Relaxed structures from a DFT study of O on C's site in a stack of monoclinic HfO2(001) between TaC(001) electrodes

They can include metastable forms and reference structures, such as a clean host or a free molecule. Learned potentials proposed many of the starting structures, and made any amorphous part.

A periodic cell (C64Hf60O121Ta65), relaxed in r2SCAN:
310
Lattice="11.465 0 0 0.1213 11.555 0 0.0955 0.932 28.1631" pbc="T T T"
Ta 11.371 0.485 0.035
C 10.886 2.719 0.014
C 3.838 3.561 0
C 1.219 5.372 0
Ta 3.376 5.724 0.042
Ta 5.163 8.565 0.039
Ta 9.779 9.39 0.015
C 9.159 0.068 0.067
Ta 4.24 1.346 0.074
Ta 8.787 2.331 0.087
Ta 1.603 3.155 0.083
Ta 6.091 3.957 0.087
Ta 7.955 6.665 0.06
Ta 0.861 7.588 0.051
C 4.867 10.709 0.084
Ta 7.104 11.213 0.099
Ta 10.511 4.988 0.199
Ta 5.616 6.248 2.139
C 11.352 0.494 2.223
Ta 2.079 0.919 2.203
C 4.3 1.367 2.223
Ta 6.542 1.832 2.189
Ta 10.895 2.674 2.245
C 1.659 3.15 2.229
Ta 3.886 3.59 2.238
C 6.074 4.037 2.244
C 10.505 4.947 2.245
C 3.46 5.817 2.211
C 7.868 6.717 2.208
Ta 10.105 7.212 2.238
C 0.843 7.601 2.224
Ta 3.032 8.044 2.202
C 5.261 8.49 2.205
Ta 7.494 8.937 2.215
C 9.686 9.389 2.212
Ta 0.425 9.844 2.217
C 2.636 10.262 2.21
C 7.062 11.158 2.239
Ta 9.297 11.576 2.248
C 8.723 2.275 2.253
Ta 8.239 4.509 2.267
Ta 1.31 5.39 2.258
Ta 4.834 10.704 2.255
C 2.094 0.937 4.435
Ta 4.308 1.366 4.436
Ta 1.64 3.147 4.435
C 3.872 3.595 4.44
Ta 6.089 4.045 4.441
C 8.302 4.489 4.436
Ta 3.477 5.826 4.434
C 5.662 6.261 4.436
Ta 7.861 6.672 4.44
C 3.039 8.037 4.409
C 0.434 9.831 4.425
Ta 7.051 11.209 4.437
Ta 11.36 0.506 4.452
C 6.507 1.827 4.451
Ta 8.715 2.292 4.466
C 10.932 2.716 4.492
Ta 10.513 4.959 4.45
C 1.246 5.374 4.461
C 10.095 7.161 4.472
Ta 0.852 7.601 4.477
Ta 5.217 8.475 4.45
C 7.47 8.927 4.464
Ta 9.728 9.369 4.465
Ta 2.619 10.262 4.45
C 4.834 10.712 4.452
C 9.267 11.619 4.454
Ta 7.485 8.927 6.529
C 4.303 1.374 6.646
Ta 3.817 3.624 6.634
Ta 8.328 4.502 6.611
Ta 3.057 7.974 6.611
Ta 0.362 9.844 6.625
C 2.63 10.273 6.646
Ta 4.926 10.679 6.648
C 11.356 0.5 6.682
Ta 2.125 1.023 6.656
Ta 6.468 1.817 6.709
C 8.722 2.279 6.663
C 1.667 3.16 6.68
C 6.073 4.046 6.65
C 10.509 4.951 6.694
Ta 1.25 5.313 6.673
C 3.463 5.813 6.672
Ta 5.696 6.302 6.726
C 7.874 6.71 6.658
Ta 10.022 7.189 6.734
C 0.822 7.596 6.665
C 5.259 8.484 6.684
C 9.661 9.389 6.674
C 7.07 11.148 6.663
Ta 9.236 11.584 6.669
Ta 10.963 2.723 6.776
Ta 2.587 10.241 8.689
Ta 11.414 0.519 8.824
Ta 4.265 1.305 8.817
Ta 8.716 2.314 8.804
Ta 6.014 3.96 8.795
C 8.284 4.47 8.835
Ta 7.876 6.43 8.831
Ta 0.885 7.609 8.802
C 3.02 8.03 8.842
Ta 5.023 8.52 8.826
Ta 9.86 9.523 8.83
Ta 7.083 11.361 8.834
C 2.148 0.936 8.91
C 6.483 1.859 8.939
Ta 1.702 3.165 8.895
C 3.851 3.594 8.861
Ta 10.573 4.935 8.866
Ta 3.418 5.801 8.869
C 0.461 9.842 8.864
C 4.851 10.678 8.923
C 9.304 11.637 8.919
C 1.244 5.39 8.97
C 5.66 6.257 8.98
C 9.972 7.175 9.025
C 10.904 2.722 9.162
O 7.622 9.207 9.233
O 4.407 1.468 10.947
O 7.815 6.587 10.902
O 0.302 7.729 10.902
O 5.754 8.473 10.902
O 8.406 2.463 10.974
O 9.684 9.671 11.009
O 0.966 11.653 10.989
O 1.722 2.951 11.129
O 6.049 4.026 11.148
O 3.713 5.668 11.05
Hf 5.78 6.033 11.135
O 7.118 11.431 11.088
Hf 6.407 1.914 11.158
O 10.32 5.057 11.282
Hf 9.813 7.011 11.325
O 3.012 8.657 11.296
Hf 7.569 9.507 11.28
Hf 10.198 3.014 11.402
Hf 2.556 1.059 11.636
Hf 10.985 10.855 12.014
Hf 2.689 4.374 12.222
Hf 1.568 7.926 12.323
O 10.304 1.184 12.404
Hf 4.531 9.112 12.408
O 8.473 8.269 12.611
O 3.621 10.914 12.611
O 1.685 6.004 12.778
O 3.266 2.51 13.191
O 5.448 7.237 13.187
O 0.815 9.642 13.182
O 6.443 9.829 13.28
O 1.512 0.649 13.508
O 6.027 1.578 13.526
O 9.237 3.161 13.475
O 11.046 7.32 13.502
O 4.192 4.853 13.644
O 1.068 3.878 13.792
O 8.125 6.078 13.919
O 3.251 8.488 13.921
O 10.162 10.781 13.931
Hf 7.328 7.867 14.213
Hf 9.552 1.266 14.338
Hf 4.923 3.118 14.418
Hf 2.488 10.559 14.373
Hf 0.433 5.728 14.481
Hf 6.279 11.371 14.695
Hf 1.702 2.246 14.765
Hf 4.145 6.658 14.813
Hf 10.851 9.038 14.819
Hf 8.51 4.436 14.86
O 11.192 1.796 15.223
O 6.561 3.996 15.209
O 4.323 11.077 15.159
O 2.099 6.349 15.308
O 8.908 8.611 15.262
O 8.166 11.772 15.476
O 10.465 4.772 15.692
O 3.578 2.479 15.786
O 5.985 7.025 15.784
O 1.302 9.416 15.765
O 6.618 9.609 16.014
O 8.909 2.572 16.066
O 11.289 7.217 16.132
O 2.099 11.877 16.061
O 4.346 4.994 16.227
O 5.804 1.053 16.419
O 3.688 7.869 16.549
O 1.31 3.315 16.586
O 10.497 10.14 16.601
O 8.219 5.464 16.719
Hf 3.844 0.572 17.014
Hf 10.768 2.911 17.019
Hf 1.702 7.537 17.048
Hf 8.493 9.778 16.967
Hf 6.207 5.208 17.099
Hf 7.55 1.602 17.33
Hf 9.944 6.238 17.45
Hf 5.397 8.528 17.397
Hf 0.789 10.824 17.413
Hf 3.04 3.947 17.473
O 11.223 1.082 17.773
O 8.974 8.005 17.829
O 4.473 10.343 17.802
O 6.68 3.39 17.86
O 2.163 5.771 17.913
O 8.57 11.486 18.238
O 3.893 2.213 18.362
O 10.839 4.547 18.373
O 6.271 6.837 18.435
O 1.72 9.153 18.4
O 9.284 2.486 18.647
O 2.487 11.695 18.624
O 7.059 9.404 18.653
O 4.765 4.752 18.825
O 0.158 7.106 18.754
O 6.486 1.247 19.164
O 4.306 8.199 19.219
O 1.968 3.622 19.261
O 8.916 5.931 19.343
O 11.251 10.534 19.258
Hf 10.135 0.761 19.584
Hf 3.372 10.008 19.628
Hf 5.644 3.056 19.695
Hf 1.08 5.437 19.693
Hf 7.942 7.726 19.684
Hf 2.394 1.768 19.99
Hf 9.365 4.095 20.035
Hf 7.105 11.03 20.02
Hf 4.82 6.45 20.126
Hf 0.188 8.735 20.117
O 0.384 1.488 20.384
O 9.652 8.521 20.398
O 5.108 10.707 20.433
O 7.381 3.673 20.548
O 2.829 6.054 20.543
O 4.272 2.081 20.936
O 8.977 11.28 20.884
O 11.238 4.379 20.989
O 6.706 6.67 21.083
O 2.096 9.019 21.058
O 9.591 2.197 21.245
O 2.802 11.482 21.198
O 7.354 9.181 21.281
O 0.576 6.827 21.39
O 5.173 4.481 21.538
O 2.016 2.792 21.839
O 4.415 7.602 21.834
O 6.737 12.187 21.866
O 9.038 4.938 21.978
O 11.262 9.729 21.987
Hf 4.72 11.806 22.2
Hf 11.468 2.479 22.26
Hf 2.469 7.179 22.328
Hf 9.208 9.493 22.278
Hf 7.085 4.755 22.384
Hf 8.309 1.443 22.634
Hf 3.676 3.475 22.624
Hf 10.801 5.718 22.724
Hf 1.557 10.532 22.68
O 9.643 7.469 22.802
Hf 6.151 8.155 22.775
O 3.142 5.426 23.149
O 0.604 12.287 23.095
O 5.302 10.091 23.186
O 4.542 1.865 23.519
O 7.249 3.045 23.494
O 9.162 11.295 23.462
O 0.223 4.038 23.574
O 6.943 6.349 23.713
O 2.43 8.836 23.729
O 3.239 11.419 23.698
O 9.941 2.152 23.857
O 7.845 9.007 23.89
O 1.043 6.659 24.055
O 4.968 7.923 24.421
O 2.78 3.329 24.525
O 9.824 5.397 24.62
O 0.594 10.344 24.601
Hf 8.803 7.129 24.654
Hf 4.062 9.774 24.809
Hf 10.7 11.809 24.819
Hf 2.266 5.236 25.035
Hf 3.246 1.455 25.183
Hf 0.694 8.439 25.159
O 10.306 8.178 25.281
Hf 10.624 3.549 25.429
Hf 6.77 2.723 25.921
Hf 5.673 6.692 25.895
Hf 7.611 10.155 25.885
O 7.236 12.163 25.935
O 11.379 1.658 25.987
O 6.192 4.767 25.995
O 3.595 6.356 25.996
O 4.761 2.144 26.123
O 8.757 3.163 26.119
O 0.923 4.355 26.132
O 7.558 7.754 26.11
O 5.583 9.792 26.087
O 9.614 10.644 26.063
O 3.114 11.176 26.081
C 2.204 1.877 27.999
C 6.634 2.738 28.124
C 5.723 7.143 28.069
C 10.181 8.097 28.148
C 3.164 8.966 28.067
C 7.591 9.909 28.099
C 0.54 10.765 28.089
C 8.412 5.444 28.158
Ta 2.722 11.206 28.157

A periodic cell (C64Hf60O121Ta65), relaxed in r2SCAN:
310
Lattice="11.465 0 0 0.1213 11.555 0 0.0955 0.932 28.1631" pbc="T T T"
Ta 11.34 0.469 0.033
C 10.855 2.704 0.018
C 3.81 3.543 0.004
C 8.286 4.494 -0.003
C 1.191 5.357 0
Ta 3.347 5.714 0.035
Ta 5.136 8.549 0.038
Ta 9.75 9.366 0.018
C 9.124 0.053 0.075
Ta 4.21 1.323 0.074
Ta 8.759 2.319 0.086
Ta 1.572 3.14 0.08
Ta 6.055 3.932 0.082
Ta 7.921 6.648 0.056
Ta 0.832 7.569 0.061
C 4.835 10.693 0.095
Ta 7.082 11.204 0.1
Ta 10.477 4.977 0.2
Ta 5.588 6.23 2.14
C 11.316 0.477 2.223
Ta 2.039 0.9 2.209
C 4.264 1.345 2.227
Ta 6.502 1.821 2.2
Ta 10.864 2.663 2.249
C 1.626 3.131 2.228
Ta 3.851 3.571 2.238
C 6.038 4.022 2.243
C 10.469 4.93 2.247
C 3.426 5.796 2.207
C 7.832 6.699 2.21
Ta 10.066 7.192 2.234
C 0.807 7.582 2.228
Ta 2.999 8.022 2.205
C 5.229 8.47 2.204
Ta 7.456 8.909 2.221
C 9.648 9.368 2.218
Ta 0.395 9.824 2.231
C 2.601 10.242 2.211
C 7.025 11.134 2.243
C 8.688 2.257 2.251
Ta 8.202 4.494 2.266
Ta 1.274 5.368 2.263
Ta 4.793 10.679 2.261
Ta 9.266 11.556 2.254
C 2.052 0.915 4.428
Ta 4.266 1.345 4.448
Ta 1.6 3.128 4.431
C 3.837 3.574 4.441
Ta 6.056 4.027 4.441
C 8.263 4.468 4.439
Ta 10.465 4.947 4.448
Ta 3.442 5.8 4.439
C 5.622 6.239 4.434
Ta 7.826 6.666 4.449
C 2.999 8.016 4.42
C 0.389 9.805 4.426
Ta 11.316 0.477 4.456
C 6.47 1.804 4.452
Ta 8.679 2.267 4.458
C 10.893 2.696 4.484
C 1.208 5.355 4.462
C 10.048 7.142 4.483
Ta 0.799 7.582 4.479
Ta 5.186 8.452 4.452
C 7.423 8.907 4.461
Ta 9.655 9.339 4.476
Ta 2.591 10.242 4.457
C 4.792 10.685 4.465
Ta 7.001 11.161 4.461
C 9.218 11.597 4.455
Ta 2.105 1.004 6.638
Ta 3.783 3.597 6.639
Ta 8.284 4.477 6.615
Ta 3.007 7.954 6.624
Ta 7.414 8.902 6.582
Ta 0.325 9.793 6.61
C 11.304 0.482 6.657
C 4.27 1.347 6.658
Ta 6.427 1.78 6.678
C 8.678 2.249 6.659
Ta 10.93 2.737 6.748
C 1.636 3.145 6.68
C 6.04 4.011 6.667
C 10.469 4.94 6.692
Ta 1.21 5.31 6.673
C 3.42 5.788 6.676
Ta 5.647 6.258 6.719
C 7.824 6.672 6.662
C 0.77 7.58 6.676
C 5.189 8.446 6.677
C 9.617 9.361 6.707
C 2.57 10.252 6.681
Ta 4.859 10.646 6.665
C 6.999 11.132 6.707
Ta 9.151 11.553 6.651
Ta 9.974 7.164 6.763
Ta 11.339 0.501 8.713
Ta 4.251 1.309 8.828
Ta 8.715 2.259 8.799
Ta 6.013 3.887 8.843
C 8.242 4.44 8.816
Ta 0.795 7.62 8.819
C 2.956 8.01 8.847
C 0.361 9.848 8.818
Ta 2.528 10.278 8.769
C 2.091 0.942 8.859
Ta 1.65 3.113 8.909
C 3.834 3.543 8.866
Ta 10.538 4.944 8.875
Ta 3.377 5.741 8.882
C 5.623 6.175 8.945
Ta 7.832 6.422 8.851
Ta 4.976 8.466 8.858
Ta 9.716 9.534 8.871
Ta 7.009 11.235 8.881
C 9.278 11.661 8.863
C 6.486 1.762 8.975
C 1.206 5.376 8.97
C 4.805 10.628 8.984
C 10.874 2.716 9.134
C 9.903 7.184 9.059
O 7.825 9.607 9.992
O 5.557 8.197 10.79
O 8.461 2.422 10.926
O 7.789 6.442 10.931
O 0.224 7.756 10.909
O 4.55 1.462 10.966
O 3.684 5.609 11.019
O 1.538 11.262 11.022
O 1.77 2.89 11.11
O 6.075 3.956 11.087
Hf 5.747 6.061 11.126
O 10.343 5.064 11.247
O 10.093 10.207 11.212
Hf 6.523 1.928 11.445
Hf 10.223 3.051 11.414
Hf 9.73 6.989 11.361
O 2.992 8.736 11.364
Hf 2.782 1.032 11.735
Hf 8.17 10.268 11.805
Hf 2.642 4.352 12.234
Hf 1.536 7.923 12.284
Hf 4.661 9.091 12.327
Hf 11.502 11.094 12.262
O 10.679 1.386 12.461
O 8.582 8.401 12.503
O 1.653 6.006 12.736
O 3.839 10.938 12.68
O 7.835 0.504 12.915
O 5.557 7.221 13.15
O 3.235 2.55 13.251
O 0.975 9.571 13.346
O 6.531 9.829 13.289
O 9.185 3.207 13.393
O 1.581 0.559 13.526
O 11.066 7.339 13.523
O 5.835 1.797 13.563
O 4.163 4.938 13.604
O 1.076 3.897 13.802
O 8.296 6.155 13.826
O 3.461 8.527 13.962
O 10.329 10.857 14.014
Hf 7.405 7.903 14.135
Hf 9.44 1.268 14.238
Hf 2.684 10.504 14.439
Hf 4.858 3.286 14.524
Hf 0.471 5.763 14.489
Hf 6.443 11.523 14.587
Hf 1.656 2.228 14.783
Hf 8.55 4.492 14.816
Hf 4.211 6.719 14.793
Hf 10.937 9.062 14.86
O 11.164 1.824 15.188
O 6.595 4.132 15.16
O 8.953 8.684 15.207
O 4.467 11.14 15.172
O 2.153 6.417 15.273
O 8.242 11.76 15.616
O 10.49 4.795 15.674
O 6.056 7.062 15.744
O 3.532 2.499 15.831
O 1.413 9.412 15.841
O 8.885 2.609 15.998
O 6.668 9.65 16.016
O 11.34 7.23 16.142
O 2.18 11.864 16.067
O 4.388 4.954 16.185
O 5.872 1.165 16.365
O 1.3 3.328 16.585
O 3.757 7.851 16.581
O 8.258 5.5 16.689
O 10.57 10.105 16.653
Hf 3.94 0.6 16.991
Hf 10.767 2.905 16.965
Hf 8.528 9.819 16.951
Hf 6.257 5.237 17.075
Hf 1.76 7.559 17.053
Hf 7.603 1.618 17.339
Hf 9.981 6.254 17.442
Hf 5.471 8.571 17.371
Hf 0.856 10.837 17.428
Hf 3.052 3.943 17.47
O 11.248 1.087 17.76
O 6.719 3.426 17.849
O 8.992 8.013 17.805
O 4.515 10.363 17.802
O 2.181 5.765 17.892
O 8.612 11.492 18.284
O 3.945 2.237 18.374
O 10.857 4.551 18.362
O 6.311 6.861 18.416
O 1.762 9.154 18.439
O 9.303 2.494 18.618
O 2.536 11.713 18.628
O 7.096 9.425 18.654
O 4.786 4.781 18.807
O 0.188 7.117 18.759
O 6.501 1.258 19.15
O 4.359 8.227 19.226
O 1.997 3.625 19.261
O 8.942 5.942 19.335
O 11.31 10.557 19.286
Hf 10.17 0.767 19.572
Hf 3.411 10.02 19.625
Hf 5.66 3.077 19.67
Hf 1.102 5.441 19.678
Hf 7.974 7.739 19.664
Hf 2.43 1.771 19.987
Hf 9.394 4.103 20.013
Hf 7.142 11.047 20.016
Hf 4.845 6.473 20.101
Hf 0.223 8.743 20.117
O 0.419 1.501 20.383
O 9.679 8.541 20.392
O 5.144 10.723 20.436
O 7.406 3.678 20.535
O 2.848 6.079 20.526
O 4.304 2.089 20.943
O 9.008 11.305 20.907
O 11.264 4.388 20.984
O 6.727 6.683 21.071
O 2.124 9.029 21.076
O 9.624 2.212 21.229
O 2.829 11.488 21.204
O 7.379 9.19 21.283
O 0.595 6.832 21.393
O 5.193 4.487 21.529
O 2.044 2.799 21.843
O 4.436 7.602 21.835
O 6.76 12.197 21.865
O 9.061 4.945 21.965
O 11.281 9.728 22.001
Hf 4.749 11.81 22.195
Hf 11.499 2.485 22.25
Hf 2.49 7.181 22.319
Hf 9.228 9.497 22.275
Hf 7.106 4.753 22.363
Hf 8.337 1.444 22.61
Hf 3.707 3.475 22.619
Hf 10.816 5.724 22.712
Hf 1.575 10.534 22.676
O 9.652 7.471 22.802
Hf 6.172 8.151 22.76
O 3.145 5.42 23.145
O 0.625 12.293 23.105
O 5.325 10.091 23.189
O 4.566 1.865 23.529
O 7.266 3.045 23.483
O 9.164 11.298 23.472
O 0.236 4.045 23.576
O 6.954 6.346 23.706
O 2.439 8.836 23.739
O 3.262 11.416 23.695
O 9.957 2.153 23.85
O 7.857 9.007 23.899
O 1.043 6.661 24.057
O 4.975 7.917 24.414
O 2.783 3.318 24.52
O 9.823 5.391 24.621
Hf 8.808 7.126 24.649
O 0.598 10.34 24.606
Hf 4.073 9.768 24.794
Hf 10.701 11.799 24.815
Hf 2.248 5.219 25.019
Hf 3.246 1.444 25.163
Hf 0.701 8.435 25.163
O 10.314 8.174 25.282
Hf 10.608 3.544 25.414
Hf 6.752 2.711 25.904
Hf 5.661 6.678 25.882
Hf 7.601 10.147 25.87
O 7.212 12.147 25.94
O 11.345 1.646 26.005
O 6.165 4.748 25.989
O 3.578 6.34 25.991
O 4.745 2.128 26.136
O 8.737 3.151 26.117
O 0.915 4.327 26.133
O 7.547 7.735 26.108
O 5.573 9.778 26.099
O 9.6 10.64 26.071
O 3.1 11.166 26.079
C 2.175 1.858 28.009
C 6.607 2.718 28.124
C 5.694 7.128 28.064
C 10.149 8.08 28.146
C 3.133 8.949 28.067
C 7.566 9.896 28.098
C 0.508 10.748 28.097
Ta 2.69 11.183 28.151

A periodic cell (C64Hf60O121Ta65), relaxed in r2SCAN:
310
Lattice="11.465 0 0 0.1213 11.555 0 0.0955 0.932 28.1631" pbc="T T T"
Ta 11.343 0.479 0.024
Ta 3.36 5.722 0.027
Ta 7.929 6.654 0.046
Ta 0.84 7.579 0.05
Ta 5.139 8.565 0.025
Ta 9.761 9.38 0.006
C 9.135 0.06 0.054
Ta 4.219 1.334 0.061
Ta 8.762 2.326 0.074
Ta 1.583 3.148 0.066
Ta 6.069 3.938 0.068
C 4.844 10.699 0.076
Ta 7.094 11.214 0.082
Ta 10.484 4.981 0.181
Ta 5.603 6.24 2.123
C 11.325 0.483 2.213
Ta 2.05 0.911 2.198
C 4.274 1.358 2.206
Ta 6.517 1.831 2.179
C 8.699 2.265 2.237
Ta 10.872 2.663 2.224
C 1.635 3.141 2.212
Ta 3.865 3.582 2.22
C 6.05 4.034 2.226
Ta 8.213 4.505 2.245
C 10.479 4.938 2.224
Ta 1.284 5.376 2.245
C 3.438 5.808 2.193
C 7.845 6.711 2.2
Ta 10.075 7.206 2.225
C 0.818 7.59 2.213
Ta 3.009 8.035 2.196
C 5.241 8.481 2.192
Ta 7.47 8.919 2.193
C 9.659 9.378 2.201
Ta 0.401 9.837 2.214
C 2.611 10.254 2.194
Ta 4.811 10.696 2.243
C 7.037 11.146 2.221
Ta 9.27 11.56 2.241
Ta 11.329 0.495 4.442
C 2.063 0.924 4.413
Ta 4.282 1.36 4.415
C 6.479 1.818 4.429
Ta 8.695 2.268 4.441
Ta 1.607 3.142 4.411
C 3.848 3.589 4.418
Ta 6.068 4.047 4.419
C 8.277 4.479 4.42
Ta 10.481 4.937 4.425
C 1.222 5.363 4.439
Ta 3.453 5.817 4.412
C 5.639 6.254 4.427
Ta 7.836 6.685 4.432
Ta 0.816 7.587 4.447
C 3.015 8.028 4.402
C 7.439 8.92 4.448
C 0.401 9.818 4.418
Ta 2.601 10.246 4.436
C 4.806 10.701 4.433
Ta 7.016 11.17 4.438
C 9.235 11.606 4.44
C 10.902 2.704 4.47
C 10.066 7.149 4.454
Ta 5.211 8.465 4.45
Ta 9.669 9.361 4.458
Ta 2.095 1.008 6.615
C 4.271 1.369 6.624
C 8.69 2.266 6.643
Ta 3.799 3.619 6.612
C 6.049 4.04 6.628
Ta 8.29 4.504 6.606
Ta 1.231 5.313 6.643
C 7.846 6.69 6.648
Ta 3.038 7.957 6.598
Ta 7.45 8.911 6.601
Ta 0.312 9.799 6.614
C 2.591 10.252 6.637
Ta 4.883 10.682 6.622
C 7.023 11.149 6.638
Ta 9.186 11.574 6.638
C 11.326 0.477 6.668
Ta 6.447 1.809 6.662
C 1.644 3.145 6.658
C 10.481 4.93 6.66
C 3.442 5.806 6.66
Ta 5.671 6.286 6.723
Ta 9.995 7.157 6.726
C 0.793 7.582 6.656
C 5.215 8.477 6.667
C 9.63 9.374 6.692
Ta 10.929 2.708 6.75
Ta 2.586 10.23 8.677
Ta 11.385 0.503 8.799
C 2.104 0.923 8.846
Ta 4.214 1.3 8.792
Ta 8.707 2.269 8.79
C 3.829 3.58 8.817
Ta 6.003 3.977 8.778
C 8.252 4.458 8.781
Ta 10.556 4.87 8.822
Ta 7.839 6.5 8.84
Ta 0.834 7.56 8.799
C 3.003 8.03 8.816
Ta 5.076 8.526 8.812
C 0.382 9.826 8.817
Ta 6.991 11.346 8.798
C 6.449 1.862 8.91
Ta 1.676 3.163 8.875
C 1.241 5.354 8.938
Ta 3.413 5.807 8.877
C 10.104 6.998 8.895
Ta 9.713 9.55 8.865
C 4.805 10.676 8.904
C 9.242 11.625 8.867
C 5.644 6.252 9
C 10.883 2.675 9.166
O 8.384 8.313 9.957
O 4.38 1.462 10.909
O 0.233 7.746 10.91
O 5.843 8.537 10.869
O 8.386 2.432 10.957
O 3.665 5.618 11.009
O 7.775 6.169 11.017
O 7.005 11.475 11.041
O 1.056 11.628 10.961
Hf 6.376 1.914 11.132
O 1.764 2.947 11.106
O 5.96 3.984 11.114
O 9.734 10.038 11.137
O 10.331 5.048 11.186
Hf 5.787 5.998 11.182
Hf 9.675 7.005 11.177
O 3.042 8.585 11.324
Hf 7.662 9.608 11.329
Hf 10.159 3.039 11.399
Hf 2.58 1.06 11.672
Hf 11.119 10.964 12.144
Hf 2.69 4.365 12.241
Hf 1.523 7.91 12.306
Hf 4.574 9.11 12.372
O 10.415 1.287 12.472
O 8.526 8.236 12.583
O 3.655 10.906 12.613
O 1.703 6.008 12.797
O 5.489 7.237 13.149
O 3.281 2.507 13.212
O 0.884 9.632 13.233
O 6.504 9.85 13.299
O 1.524 0.63 13.523
O 6.031 1.595 13.543
O 9.218 3.195 13.477
O 4.233 4.869 13.625
O 11.14 7.355 13.6
O 1.099 3.882 13.814
O 8.176 6.107 13.979
O 3.341 8.514 13.959
O 10.268 10.856 14.047
Hf 7.379 7.889 14.2
Hf 9.577 1.314 14.375
Hf 4.947 3.142 14.432
Hf 2.544 10.536 14.395
Hf 0.476 5.741 14.523
Hf 6.309 11.39 14.709
Hf 1.727 2.243 14.785
Hf 4.179 6.686 14.808
Hf 8.54 4.457 14.889
Hf 10.907 9.05 14.858
O 6.589 4.011 15.225
O 4.359 11.1 15.176
O 11.22 1.837 15.253
O 2.146 6.363 15.333
O 8.94 8.661 15.253
O 8.191 11.801 15.496
O 10.494 4.786 15.727
O 3.604 2.489 15.8
O 6.016 7.046 15.774
O 1.354 9.421 15.807
O 6.644 9.633 16.035
O 8.939 2.593 16.089
O 2.128 11.884 16.075
O 4.374 4.997 16.222
O 11.326 7.226 16.184
O 5.831 1.067 16.442
O 1.341 3.328 16.604
O 3.726 7.87 16.573
O 10.537 10.114 16.67
O 8.243 5.465 16.759
Hf 3.872 0.586 17.028
Hf 10.801 2.928 17.046
Hf 8.523 9.788 16.982
Hf 6.23 5.22 17.105
Hf 1.741 7.547 17.075
Hf 7.575 1.615 17.345
Hf 5.429 8.545 17.401
Hf 0.824 10.834 17.438
Hf 3.071 3.961 17.482
Hf 9.973 6.246 17.474
O 11.244 1.089 17.789
O 8.98 8.004 17.832
O 4.492 10.351 17.813
O 6.696 3.402 17.873
O 2.189 5.778 17.934
O 8.595 11.497 18.254
O 3.919 2.227 18.377
O 10.868 4.557 18.403
O 6.293 6.85 18.442
O 1.745 9.16 18.43
O 2.514 11.707 18.638
O 9.306 2.499 18.664
O 7.084 9.416 18.665
O 4.785 4.766 18.831
O 0.18 7.112 18.785
O 6.51 1.259 19.179
O 4.332 8.211 19.232
O 1.992 3.63 19.276
O 11.293 10.554 19.296
O 8.945 5.943 19.373
Hf 10.155 0.768 19.596
Hf 3.393 10.015 19.639
Hf 5.659 3.066 19.701
Hf 1.099 5.441 19.709
Hf 7.96 7.732 19.692
Hf 2.412 1.777 20
Hf 7.126 11.039 20.027
Hf 9.383 4.102 20.052
Hf 4.837 6.462 20.128
Hf 0.209 8.742 20.131
O 0.403 1.505 20.395
O 9.668 8.54 20.4
O 5.129 10.718 20.441
O 7.397 3.679 20.56
O 2.848 6.063 20.555
O 4.29 2.086 20.948
O 8.994 11.288 20.898
O 11.256 4.386 21.011
O 6.72 6.675 21.092
O 2.114 9.026 21.077
O 2.817 11.487 21.207
O 9.609 2.201 21.255
O 7.367 9.185 21.288
O 0.593 6.831 21.409
O 5.188 4.485 21.544
O 4.429 7.61 21.839
O 2.033 2.797 21.853
O 6.751 12.192 21.877
O 9.052 4.928 22.002
O 11.274 9.722 22.01
Hf 4.737 11.812 22.204
Hf 11.484 2.486 22.271
Hf 2.486 7.182 22.336
Hf 9.221 9.495 22.284
Hf 7.097 4.756 22.391
Hf 8.323 1.445 22.638
Hf 3.694 3.478 22.631
Hf 10.815 5.722 22.735
Hf 1.568 10.536 22.684
O 9.639 7.462 22.799
Hf 6.165 8.157 22.773
O 0.615 12.29 23.103
O 3.154 5.428 23.159
O 5.315 10.094 23.19
O 4.555 1.867 23.528
O 7.251 3.044 23.507
O 9.168 11.296 23.467
O 0.233 4.042 23.591
O 6.949 6.35 23.721
O 2.436 8.837 23.74
O 3.252 11.42 23.698
O 9.949 2.153 23.864
O 7.852 9.01 23.893
O 1.046 6.66 24.065
O 4.969 7.923 24.416
O 2.786 3.327 24.526
O 9.834 5.402 24.638
O 0.607 10.348 24.612
Hf 8.809 7.13 24.657
Hf 4.066 9.773 24.802
Hf 10.704 11.803 24.82
Hf 2.262 5.231 25.034
Hf 3.238 1.451 25.174
Hf 0.703 8.441 25.163
O 10.311 8.195 25.26
Hf 10.618 3.547 25.437
Hf 6.757 2.716 25.889
Hf 5.668 6.685 25.88
Hf 7.603 10.154 25.869
O 7.223 12.158 25.911
O 11.37 1.651 25.992
O 6.166 4.754 25.975
O 3.587 6.362 25.99
O 4.751 2.13 26.123
O 8.74 3.156 26.109
O 0.931 4.331 26.134
O 7.547 7.753 26.101
O 5.576 9.789 26.087
O 9.605 10.64 26.06
O 3.098 11.17 26.076
C 2.185 1.866 27.993
C 6.614 2.727 28.109
C 3.912 4.482 28.146
C 8.389 5.437 28.136
C 1.296 6.298 28.149
C 5.704 7.137 28.056
C 10.16 8.089 28.131
C 3.144 8.959 28.054
C 7.572 9.906 28.086
C 0.518 10.758 28.083
Ta 2.695 11.195 28.143
C 10.958 3.644 28.158
